Relaxed crystal structures

Sc23TaSe24S24 (P1), relaxed in r2SCAN:
{"group": "P1", "cell": {"a": 11.612, "b": 10.299, "c": 13.883, "alpha": 70.49, "beta": 77.11, "gamma": 87.14}, "sites": [["Ta", "1a", 0.0795, 0.0866, 0.0927], ["Sc", "1a", 0.4038, 0.0918, 0.0916], ["Sc", "1a", 0.7409, 0.0852, 0.0889], ["Sc", "1a", 0.0708, 0.5841, 0.0968], ["Sc", "1a", 0.3996, 0.5921, 0.0909], ["Sc", "1a", 0.7382, 0.5858, 0.0894], ["Sc", "1a", 0.0704, 0.0838, 0.5922], ["Sc", "1a", 0.3964, 0.0898, 0.5924], ["Sc", "1a", 0.7349, 0.0855, 0.5893], ["Sc", "1a", 0.0703, 0.583, 0.5929], ["Sc", "1a", 0.3948, 0.5874, 0.5935], ["Sc", "1a", 0.7341, 0.5845, 0.5902], ["Sc", "1a", 0.2618, 0.4156, 0.4068], ["Sc", "1a", 0.5971, 0.4137, 0.4106], ["Sc", "1a", 0.9324, 0.4073, 0.409], ["Sc", "1a", 0.2618, 0.9141, 0.4103], ["Sc", "1a", 0.5928, 0.9118, 0.4154], ["Sc", "1a", 0.93, 0.9051, 0.4104], ["Sc", "1a", 0.2655, 0.4215, 0.9039], ["Sc", "1a", 0.6003, 0.4143, 0.911], ["Sc", "1a", 0.9397, 0.4136, 0.9051], ["Sc", "1a", 0.2621, 0.9165, 0.907], ["Sc", "1a", 0.5991, 0.9139, 0.9112], ["Sc", "1a", 0.9388, 0.9098, 0.9068], ["Se", "1a", 0.1416, 0.378, 0.2582], ["Se", "1a", 0.4663, 0.3914, 0.2595], ["Se", "1a", 0.7988, 0.3822, 0.2616], ["Se", "1a", 0.1404, 0.8802, 0.2531], ["Se", "1a", 0.4643, 0.8918, 0.2621], ["Se", "1a", 0.7878, 0.8804, 0.2686], ["Se", "1a", 0.1456, 0.3758, 0.7576], ["Se", "1a", 0.467, 0.3883, 0.7598], ["Se", "1a", 0.8006, 0.3839, 0.7621], ["Se", "1a", 0.1431, 0.8755, 0.7593], ["Se", "1a", 0.4655, 0.8896, 0.7611], ["Se", "1a", 0.7993, 0.885, 0.762], ["Se", "1a", 0.1882, 0.1305, 0.2347], ["Se", "1a", 0.5367, 0.1177, 0.2358], ["Se", "1a", 0.8828, 0.1025, 0.2287], ["Se", "1a", 0.1911, 0.6259, 0.2383], ["Se", "1a", 0.536, 0.6164, 0.2377], ["Se", "1a", 0.8637, 0.608, 0.2418], ["Se", "1a", 0.1907, 0.1247, 0.7406], ["Se", "1a", 0.535, 0.1147, 0.7388], ["Se", "1a", 0.8687, 0.11, 0.7409], ["Se", "1a", 0.1886, 0.6252, 0.7417], ["Se", "1a", 0.5338, 0.6138, 0.7403], ["Se", "1a", 0.8672, 0.6108, 0.7397], ["S", "1a", 0.0707, 0.3525, 0.0388], ["S", "1a", 0.4016, 0.3631, 0.0354], ["S", "1a", 0.742, 0.3591, 0.0355], ["S", "1a", 0.0672, 0.8653, 0.0421], ["S", "1a", 0.4012, 0.8643, 0.0369], ["S", "1a", 0.7412, 0.861, 0.036], ["S", "1a", 0.0677, 0.3572, 0.538], ["S", "1a", 0.3992, 0.3608, 0.5366], ["S", "1a", 0.7356, 0.3579, 0.538], ["S", "1a", 0.0667, 0.8573, 0.538], ["S", "1a", 0.3957, 0.8594, 0.5407], ["S", "1a", 0.7343, 0.857, 0.5401], ["S", "1a", 0.2646, 0.1414, 0.4591], ["S", "1a", 0.5952, 0.1394, 0.4631], ["S", "1a", 0.9315, 0.1363, 0.462], ["S", "1a", 0.264, 0.6425, 0.4598], ["S", "1a", 0.5932, 0.639, 0.4653], ["S", "1a", 0.9316, 0.6366, 0.4633], ["S", "1a", 0.2636, 0.1417, 0.9611], ["S", "1a", 0.5999, 0.141, 0.9627], ["S", "1a", 0.9456, 0.1401, 0.9641], ["S", "1a", 0.263, 0.6429, 0.9627], ["S", "1a", 0.5982, 0.641, 0.9635], ["S", "1a", 0.9374, 0.6383, 0.9641]]}

TlSc23Se24S24 (P1), relaxed in r2SCAN:
{"group": "P1", "cell": {"a": 11.727, "b": 10.378, "c": 14.022, "alpha": 70.07, "beta": 76.77, "gamma": 87.64}, "sites": [["Tl", "1a", 0.0646, 0.0883, 0.079], ["Sc", "1a", 0.4024, 0.0865, 0.093], ["Sc", "1a", 0.7318, 0.0846, 0.0871], ["Sc", "1a", 0.068, 0.5872, 0.0875], ["Sc", "1a", 0.4004, 0.5869, 0.0915], ["Sc", "1a", 0.7329, 0.5859, 0.0892], ["Sc", "1a", 0.069, 0.0867, 0.5888], ["Sc", "1a", 0.4021, 0.0869, 0.5907], ["Sc", "1a", 0.7362, 0.0877, 0.5873], ["Sc", "1a", 0.0689, 0.5859, 0.5894], ["Sc", "1a", 0.4018, 0.5857, 0.5904], ["Sc", "1a", 0.7356, 0.5875, 0.588], ["Sc", "1a", 0.2646, 0.4127, 0.4115], ["Sc", "1a", 0.5978, 0.4138, 0.4113], ["Sc", "1a", 0.9332, 0.4128, 0.4095], ["Sc", "1a", 0.2662, 0.9108, 0.4129], ["Sc", "1a", 0.597, 0.9124, 0.4127], ["Sc", "1a", 0.935, 0.9098, 0.4132], ["Sc", "1a", 0.2686, 0.422, 0.9088], ["Sc", "1a", 0.5978, 0.4139, 0.9118], ["Sc", "1a", 0.9304, 0.4191, 0.907], ["Sc", "1a", 0.2669, 0.9127, 0.9097], ["Sc", "1a", 0.5956, 0.9126, 0.9121], ["Sc", "1a", 0.9276, 0.9117, 0.9061], ["Se", "1a", 0.1329, 0.3883, 0.2613], ["Se", "1a", 0.4644, 0.3884, 0.263], ["Se", "1a", 0.7948, 0.3881, 0.2625], ["Se", "1a", 0.139, 0.8868, 0.2688], ["Se", "1a", 0.4713, 0.887, 0.2632], ["Se", "1a", 0.7973, 0.8883, 0.2624], ["Se", "1a", 0.131, 0.3895, 0.7608], ["Se", "1a", 0.4648, 0.3863, 0.7626], ["Se", "1a", 0.7962, 0.3894, 0.7606], ["Se", "1a", 0.1313, 0.889, 0.7595], ["Se", "1a", 0.4651, 0.8864, 0.763], ["Se", "1a", 0.7953, 0.8876, 0.7619], ["Se", "1a", 0.2138, 0.1082, 0.2473], ["Se", "1a", 0.539, 0.1136, 0.2373], ["Se", "1a", 0.8773, 0.1073, 0.2348], ["Se", "1a", 0.2004, 0.6136, 0.2393], ["Se", "1a", 0.5347, 0.6133, 0.2387], ["Se", "1a", 0.8691, 0.6106, 0.2374], ["Se", "1a", 0.2017, 0.1114, 0.7402], ["Se", "1a", 0.5349, 0.1115, 0.7381], ["Se", "1a", 0.8663, 0.1131, 0.7345], ["Se", "1a", 0.2022, 0.6131, 0.738], ["Se", "1a", 0.5351, 0.6108, 0.7389], ["Se", "1a", 0.8674, 0.6136, 0.7363], ["S", "1a", 0.0695, 0.3739, 0.0309], ["S", "1a", 0.4017, 0.3609, 0.039], ["S", "1a", 0.735, 0.3593, 0.0374], ["S", "1a", 0.0655, 0.8528, 0.0317], ["S", "1a", 0.3991, 0.8603, 0.0399], ["S", "1a", 0.7327, 0.8585, 0.0377], ["S", "1a", 0.0671, 0.3587, 0.5383], ["S", "1a", 0.4015, 0.3588, 0.5388], ["S", "1a", 0.7355, 0.3596, 0.5369], ["S", "1a", 0.0678, 0.8577, 0.5408], ["S", "1a", 0.4023, 0.858, 0.5407], ["S", "1a", 0.7354, 0.8593, 0.5377], ["S", "1a", 0.2668, 0.1403, 0.4648], ["S", "1a", 0.5992, 0.1406, 0.4616], ["S", "1a", 0.9334, 0.1402, 0.4606], ["S", "1a", 0.2664, 0.6383, 0.4639], ["S", "1a", 0.5989, 0.6404, 0.4623], ["S", "1a", 0.9332, 0.64, 0.4616], ["S", "1a", 0.2714, 0.1449, 0.96], ["S", "1a", 0.5968, 0.1411, 0.9615], ["S", "1a", 0.9233, 0.1449, 0.9505], ["S", "1a", 0.2682, 0.6433, 0.9615], ["S", "1a", 0.597, 0.641, 0.9627], ["S", "1a", 0.928, 0.6421, 0.9605]]}

AgSc23Se24S24 (P1), relaxed in r2SCAN:
{"group": "P1", "cell": {"a": 11.632, "b": 10.375, "c": 13.959, "alpha": 71.47, "beta": 77.7, "gamma": 88.1}, "sites": [["Ag", "1a", 0.0711, 0.1172, 0.0791], ["Sc", "1a", 0.4078, 0.0932, 0.0825], ["Sc", "1a", 0.7422, 0.0931, 0.0829], ["Sc", "1a", 0.0725, 0.6012, 0.0821], ["Sc", "1a", 0.4053, 0.5905, 0.0898], ["Sc", "1a", 0.7353, 0.5912, 0.09], ["Sc", "1a", 0.0705, 0.0843, 0.5896], ["Sc", "1a", 0.404, 0.0858, 0.5882], ["Sc", "1a", 0.7367, 0.0857, 0.5887], ["Sc", "1a", 0.0664, 0.5801, 0.5938], ["Sc", "1a", 0.4033, 0.5806, 0.5932], ["Sc", "1a", 0.7351, 0.5843, 0.5901], ["Sc", "1a", 0.2618, 0.4065, 0.4085], ["Sc", "1a", 0.5954, 0.4116, 0.411], ["Sc", "1a", 0.9305, 0.4091, 0.4103], ["Sc", "1a", 0.2607, 0.8917, 0.4309], ["Sc", "1a", 0.5937, 0.9103, 0.4136], ["Sc", "1a", 0.9282, 0.9054, 0.418], ["Sc", "1a", 0.2667, 0.4234, 0.9088], ["Sc", "1a", 0.5988, 0.4159, 0.9104], ["Sc", "1a", 0.9317, 0.423, 0.9071], ["Sc", "1a", 0.2595, 0.9162, 0.9153], ["Sc", "1a", 0.5949, 0.9155, 0.9123], ["Sc", "1a", 0.9304, 0.9127, 0.914], ["Se", "1a", 0.1306, 0.3833, 0.2642], ["Se", "1a", 0.4672, 0.3879, 0.2625], ["Se", "1a", 0.7935, 0.3867, 0.265], ["Se", "1a", 0.1374, 0.8744, 0.2887], ["Se", "1a", 0.4592, 0.8908, 0.2715], ["Se", "1a", 0.8005, 0.8885, 0.2687], ["Se", "1a", 0.1315, 0.3895, 0.7617], ["Se", "1a", 0.4661, 0.3865, 0.7625], ["Se", "1a", 0.7981, 0.3886, 0.7618], ["Se", "1a", 0.1301, 0.8895, 0.7662], ["Se", "1a", 0.4611, 0.8898, 0.7683], ["Se", "1a", 0.7936, 0.8907, 0.7649], ["Se", "1a", 0.1923, 0.1054, 0.2144], ["Se", "1a", 0.5397, 0.115, 0.2313], ["Se", "1a", 0.8819, 0.111, 0.222], ["Se", "1a", 0.202, 0.6079, 0.238], ["Se", "1a", 0.5337, 0.6146, 0.2382], ["Se", "1a", 0.8712, 0.6088, 0.2363], ["Se", "1a", 0.2046, 0.1146, 0.7323], ["Se", "1a", 0.536, 0.1149, 0.7334], ["Se", "1a", 0.8708, 0.113, 0.7361], ["Se", "1a", 0.2036, 0.613, 0.7377], ["Se", "1a", 0.5367, 0.6112, 0.7385], ["Se", "1a", 0.8671, 0.614, 0.7366], ["S", "1a", 0.0711, 0.3905, 0.0272], ["S", "1a", 0.4031, 0.3637, 0.038], ["S", "1a", 0.7368, 0.364, 0.0367], ["S", "1a", 0.0666, 0.8577, 0.0414], ["S", "1a", 0.4002, 0.8645, 0.042], ["S", "1a", 0.7325, 0.8642, 0.0413], ["S", "1a", 0.0676, 0.3548, 0.5383], ["S", "1a", 0.3998, 0.355, 0.5377], ["S", "1a", 0.7343, 0.3568, 0.5383], ["S", "1a", 0.0608, 0.851, 0.5509], ["S", "1a", 0.404, 0.8517, 0.5486], ["S", "1a", 0.7308, 0.8556, 0.5427], ["S", "1a", 0.265, 0.1325, 0.4569], ["S", "1a", 0.5998, 0.1379, 0.4594], ["S", "1a", 0.9323, 0.1358, 0.4599], ["S", "1a", 0.2641, 0.6313, 0.4672], ["S", "1a", 0.5978, 0.6381, 0.4624], ["S", "1a", 0.9317, 0.6355, 0.4638], ["S", "1a", 0.2683, 0.1504, 0.9556], ["S", "1a", 0.6035, 0.146, 0.9557], ["S", "1a", 0.9375, 0.1474, 0.9538], ["S", "1a", 0.2735, 0.6489, 0.9589], ["S", "1a", 0.5994, 0.6447, 0.9616], ["S", "1a", 0.9259, 0.6496, 0.959]]}

AuSc23Se24S24 (P1), relaxed in r2SCAN:
{"group": "P1", "cell": {"a": 11.61, "b": 10.407, "c": 13.968, "alpha": 71.45, "beta": 77.6, "gamma": 88.09}, "sites": [["Au", "1a", 0.0694, 0.1221, 0.0828], ["Sc", "1a", 0.4065, 0.0937, 0.0831], ["Sc", "1a", 0.7413, 0.0931, 0.0834], ["Sc", "1a", 0.0721, 0.6036, 0.0816], ["Sc", "1a", 0.4049, 0.5913, 0.0899], ["Sc", "1a", 0.7343, 0.5921, 0.0903], ["Sc", "1a", 0.0701, 0.0843, 0.5902], ["Sc", "1a", 0.4037, 0.0852, 0.5878], ["Sc", "1a", 0.7361, 0.0854, 0.589], ["Sc", "1a", 0.0658, 0.5794, 0.5941], ["Sc", "1a", 0.403, 0.5798, 0.5929], ["Sc", "1a", 0.7348, 0.5838, 0.59], ["Sc", "1a", 0.2616, 0.4056, 0.4083], ["Sc", "1a", 0.5959, 0.4118, 0.4109], ["Sc", "1a", 0.931, 0.4088, 0.41], ["Sc", "1a", 0.2596, 0.8891, 0.4336], ["Sc", "1a", 0.5947, 0.91, 0.4135], ["Sc", "1a", 0.93, 0.9037, 0.4191], ["Sc", "1a", 0.2682, 0.4271, 0.9074], ["Sc", "1a", 0.5992, 0.4162, 0.9108], ["Sc", "1a", 0.9316, 0.4264, 0.9061], ["Sc", "1a", 0.2602, 0.915, 0.9143], ["Sc", "1a", 0.5954, 0.9164, 0.9119], ["Sc", "1a", 0.9316, 0.9116, 0.9139], ["Se", "1a", 0.1311, 0.3822, 0.2644], ["Se", "1a", 0.4679, 0.3893, 0.2618], ["Se", "1a", 0.7937, 0.3886, 0.2645], ["Se", "1a", 0.1388, 0.873, 0.2904], ["Se", "1a", 0.4584, 0.8934, 0.2709], ["Se", "1a", 0.8026, 0.8908, 0.2668], ["Se", "1a", 0.1316, 0.3906, 0.7614], ["Se", "1a", 0.466, 0.3858, 0.7618], ["Se", "1a", 0.7986, 0.3883, 0.7623], ["Se", "1a", 0.1316, 0.89, 0.7651], ["Se", "1a", 0.4623, 0.8899, 0.7673], ["Se", "1a", 0.7936, 0.8919, 0.7639], ["Se", "1a", 0.1886, 0.1059, 0.2145], ["Se", "1a", 0.5399, 0.1165, 0.2311], ["Se", "1a", 0.8853, 0.1132, 0.22], ["Se", "1a", 0.2008, 0.6071, 0.2383], ["Se", "1a", 0.5328, 0.6157, 0.2384], ["Se", "1a", 0.8706, 0.6098, 0.2365], ["Se", "1a", 0.2051, 0.1147, 0.7322], ["Se", "1a", 0.5353, 0.1148, 0.7343], ["Se", "1a", 0.8713, 0.1125, 0.7384], ["Se", "1a", 0.2037, 0.6136, 0.7373], ["Se", "1a", 0.5361, 0.6098, 0.7395], ["Se", "1a", 0.8661, 0.6142, 0.7363], ["S", "1a", 0.0722, 0.399, 0.0236], ["S", "1a", 0.4026, 0.364, 0.0379], ["S", "1a", 0.7371, 0.3643, 0.0367], ["S", "1a", 0.0673, 0.8561, 0.0395], ["S", "1a", 0.4, 0.8667, 0.0411], ["S", "1a", 0.7327, 0.8659, 0.0407], ["S", "1a", 0.0675, 0.3543, 0.5385], ["S", "1a", 0.3998, 0.3544, 0.5373], ["S", "1a", 0.7343, 0.3565, 0.5385], ["S", "1a", 0.0595, 0.8499, 0.553], ["S", "1a", 0.4051, 0.8507, 0.549], ["S", "1a", 0.731, 0.8549, 0.5426], ["S", "1a", 0.2648, 0.1312, 0.4568], ["S", "1a", 0.6004, 0.1375, 0.4591], ["S", "1a", 0.9321, 0.135, 0.4607], ["S", "1a", 0.2639, 0.6303, 0.4675], ["S", "1a", 0.598, 0.638, 0.4621], ["S", "1a", 0.9317, 0.6349, 0.4638], ["S", "1a", 0.259, 0.1501, 0.9597], ["S", "1a", 0.6027, 0.1465, 0.9562], ["S", "1a", 0.9433, 0.1468, 0.9582], ["S", "1a", 0.2752, 0.6503, 0.9582], ["S", "1a", 0.5993, 0.6453, 0.9617], ["S", "1a", 0.9239, 0.6511, 0.9583]]}

CuSc23Se24S24 (P1), relaxed in r2SCAN:
{"group": "P1", "cell": {"a": 11.61, "b": 10.364, "c": 13.944, "alpha": 71.32, "beta": 77.66, "gamma": 88.14}, "sites": [["Cu", "1a", 0.0707, 0.1295, 0.073], ["Sc", "1a", 0.4066, 0.0924, 0.0818], ["Sc", "1a", 0.7438, 0.0935, 0.0826], ["Sc", "1a", 0.0709, 0.5987, 0.0849], ["Sc", "1a", 0.4044, 0.5894, 0.09], ["Sc", "1a", 0.7349, 0.5909, 0.0903], ["Sc", "1a", 0.0698, 0.0847, 0.59], ["Sc", "1a", 0.4041, 0.0858, 0.5878], ["Sc", "1a", 0.7364, 0.0856, 0.5896], ["Sc", "1a", 0.0656, 0.5804, 0.5942], ["Sc", "1a", 0.4036, 0.5809, 0.5927], ["Sc", "1a", 0.7353, 0.5848, 0.5901], ["Sc", "1a", 0.2623, 0.4072, 0.4083], ["Sc", "1a", 0.5965, 0.4131, 0.41], ["Sc", "1a", 0.9307, 0.4104, 0.41], ["Sc", "1a", 0.261, 0.8919, 0.4323], ["Sc", "1a", 0.5949, 0.9124, 0.4122], ["Sc", "1a", 0.9286, 0.9076, 0.4172], ["Sc", "1a", 0.2641, 0.4208, 0.91], ["Sc", "1a", 0.5989, 0.4152, 0.9099], ["Sc", "1a", 0.932, 0.421, 0.908], ["Sc", "1a", 0.2576, 0.9138, 0.9168], ["Sc", "1a", 0.5957, 0.9153, 0.9114], ["Sc", "1a", 0.9327, 0.9121, 0.9165], ["Se", "1a", 0.1307, 0.3833, 0.264], ["Se", "1a", 0.4676, 0.3884, 0.2615], ["Se", "1a", 0.7933, 0.3868, 0.2645], ["Se", "1a", 0.1373, 0.8793, 0.2878], ["Se", "1a", 0.4578, 0.8934, 0.2701], ["Se", "1a", 0.8036, 0.8931, 0.266], ["Se", "1a", 0.1315, 0.3886, 0.7622], ["Se", "1a", 0.4646, 0.3852, 0.7627], ["Se", "1a", 0.7988, 0.3877, 0.7619], ["Se", "1a", 0.1304, 0.8888, 0.7672], ["Se", "1a", 0.4609, 0.8889, 0.768], ["Se", "1a", 0.7943, 0.8905, 0.7642], ["Se", "1a", 0.185, 0.1095, 0.2017], ["Se", "1a", 0.5406, 0.1167, 0.2307], ["Se", "1a", 0.894, 0.1135, 0.2128], ["Se", "1a", 0.2019, 0.6082, 0.2388], ["Se", "1a", 0.533, 0.6157, 0.2381], ["Se", "1a", 0.8693, 0.6094, 0.2375], ["Se", "1a", 0.2052, 0.1145, 0.7323], ["Se", "1a", 0.5347, 0.1148, 0.7343], ["Se", "1a", 0.8715, 0.1124, 0.7382], ["Se", "1a", 0.2033, 0.6128, 0.7382], ["Se", "1a", 0.5355, 0.6105, 0.7388], ["Se", "1a", 0.8666, 0.6138, 0.7374], ["S", "1a", 0.0684, 0.3832, 0.0317], ["S", "1a", 0.4025, 0.3625, 0.0375], ["S", "1a", 0.7364, 0.3634, 0.0366], ["S", "1a", 0.0665, 0.8562, 0.045], ["S", "1a", 0.4002, 0.8645, 0.0411], ["S", "1a", 0.7331, 0.8644, 0.0409], ["S", "1a", 0.0678, 0.3552, 0.5383], ["S", "1a", 0.4002, 0.3557, 0.5372], ["S", "1a", 0.7343, 0.3574, 0.5385], ["S", "1a", 0.0604, 0.8513, 0.5513], ["S", "1a", 0.4052, 0.8521, 0.5483], ["S", "1a", 0.7308, 0.8561, 0.5425], ["S", "1a", 0.2646, 0.133, 0.4562], ["S", "1a", 0.6004, 0.1388, 0.4591], ["S", "1a", 0.932, 0.1367, 0.4597], ["S", "1a", 0.2636, 0.6324, 0.4668], ["S", "1a", 0.5985, 0.6398, 0.4614], ["S", "1a", 0.932, 0.637, 0.4633], ["S", "1a", 0.2552, 0.147, 0.9619], ["S", "1a", 0.6034, 0.1455, 0.9557], ["S", "1a", 0.9449, 0.1459, 0.9585], ["S", "1a", 0.271, 0.6464, 0.9602], ["S", "1a", 0.5991, 0.6441, 0.9617], ["S", "1a", 0.9271, 0.6482, 0.9598]]}

CuSc23Se24S24 (P1), relaxed in r2SCAN:
{"group": "P1", "cell": {"a": 15.486, "b": 15.552, "c": 11.541, "alpha": 51.51, "beta": 121.85, "gamma": 88.14}, "sites": [["Cu", "1a", 0.1269, 0.037, 0.1484], ["Sc", "1a", 0.3848, 0.0046, 0.1641], ["Sc", "1a", 0.6414, 0.9998, 0.175], ["Sc", "1a", 0.8916, 0.0039, 0.1673], ["Sc", "1a", 0.1382, 0.3412, 0.1688], ["Sc", "1a", 0.3927, 0.3304, 0.1817], ["Sc", "1a", 0.6458, 0.3225, 0.1939], ["Sc", "1a", 0.8948, 0.3271, 0.1852], ["Sc", "1a", 0.1403, 0.6687, 0.1746], ["Sc", "1a", 0.3926, 0.6641, 0.1793], ["Sc", "1a", 0.641, 0.6651, 0.1781], ["Sc", "1a", 0.89, 0.6657, 0.1762], ["Sc", "1a", 0.1099, 0.9961, 0.8339], ["Sc", "1a", 0.3577, 0.0013, 0.8199], ["Sc", "1a", 0.6061, 0.0025, 0.8167], ["Sc", "1a", 0.8666, 0.9948, 0.8312], ["Sc", "1a", 0.1063, 0.3409, 0.8178], ["Sc", "1a", 0.3586, 0.3338, 0.822], ["Sc", "1a", 0.6081, 0.3325, 0.8216], ["Sc", "1a", 0.8566, 0.3413, 0.8164], ["Sc", "1a", 0.1094, 0.6684, 0.8247], ["Sc", "1a", 0.3646, 0.6603, 0.8358], ["Sc", "1a", 0.6264, 0.6416, 0.8636], ["Sc", "1a", 0.8546, 0.6703, 0.8176], ["Se", "1a", 0.1114, 0.0782, 0.5356], ["Se", "1a", 0.3602, 0.0819, 0.5265], ["Se", "1a", 0.6102, 0.0839, 0.5239], ["Se", "1a", 0.8639, 0.0797, 0.5305], ["Se", "1a", 0.1118, 0.414, 0.5299], ["Se", "1a", 0.3623, 0.4145, 0.5281], ["Se", "1a", 0.6135, 0.4159, 0.5282], ["Se", "1a", 0.8626, 0.4174, 0.5279], ["Se", "1a", 0.1196, 0.7516, 0.532], ["Se", "1a", 0.3898, 0.7275, 0.5764], ["Se", "1a", 0.6079, 0.7504, 0.5363], ["Se", "1a", 0.8613, 0.7514, 0.525], ["Se", "1a", 0.1332, 0.9342, 0.4259], ["Se", "1a", 0.3413, 0.9379, 0.4063], ["Se", "1a", 0.6348, 0.922, 0.4646], ["Se", "1a", 0.89, 0.9195, 0.4673], ["Se", "1a", 0.1385, 0.2478, 0.4738], ["Se", "1a", 0.3865, 0.2503, 0.4721], ["Se", "1a", 0.6451, 0.244, 0.4884], ["Se", "1a", 0.8916, 0.2467, 0.4799], ["Se", "1a", 0.1393, 0.5824, 0.4732], ["Se", "1a", 0.3913, 0.5813, 0.4757], ["Se", "1a", 0.6362, 0.587, 0.4694], ["Se", "1a", 0.8853, 0.5894, 0.4652], ["S", "1a", 0.0832, 0.2338, 0.0645], ["S", "1a", 0.338, 0.2148, 0.0761], ["S", "1a", 0.5903, 0.2113, 0.0797], ["S", "1a", 0.8397, 0.2146, 0.0745], ["S", "1a", 0.0871, 0.5502, 0.0742], ["S", "1a", 0.3424, 0.5426, 0.0873], ["S", "1a", 0.5967, 0.5337, 0.1036], ["S", "1a", 0.85, 0.5386, 0.0937], ["S", "1a", 0.095, 0.8691, 0.09], ["S", "1a", 0.34, 0.881, 0.0785], ["S", "1a", 0.589, 0.8807, 0.0754], ["S", "1a", 0.8387, 0.8811, 0.0756], ["S", "1a", 0.1532, 0.1208, 0.9261], ["S", "1a", 0.4093, 0.1217, 0.9161], ["S", "1a", 0.6602, 0.1204, 0.9185], ["S", "1a", 0.9196, 0.1211, 0.9209], ["S", "1a", 0.1608, 0.4599, 0.9149], ["S", "1a", 0.4142, 0.4488, 0.9297], ["S", "1a", 0.6643, 0.4441, 0.9359], ["S", "1a", 0.9048, 0.4589, 0.9182], ["S", "1a", 0.1617, 0.7869, 0.9197], ["S", "1a", 0.4082, 0.7865, 0.918], ["S", "1a", 0.6542, 0.7862, 0.913], ["S", "1a", 0.9079, 0.7861, 0.9203]]}
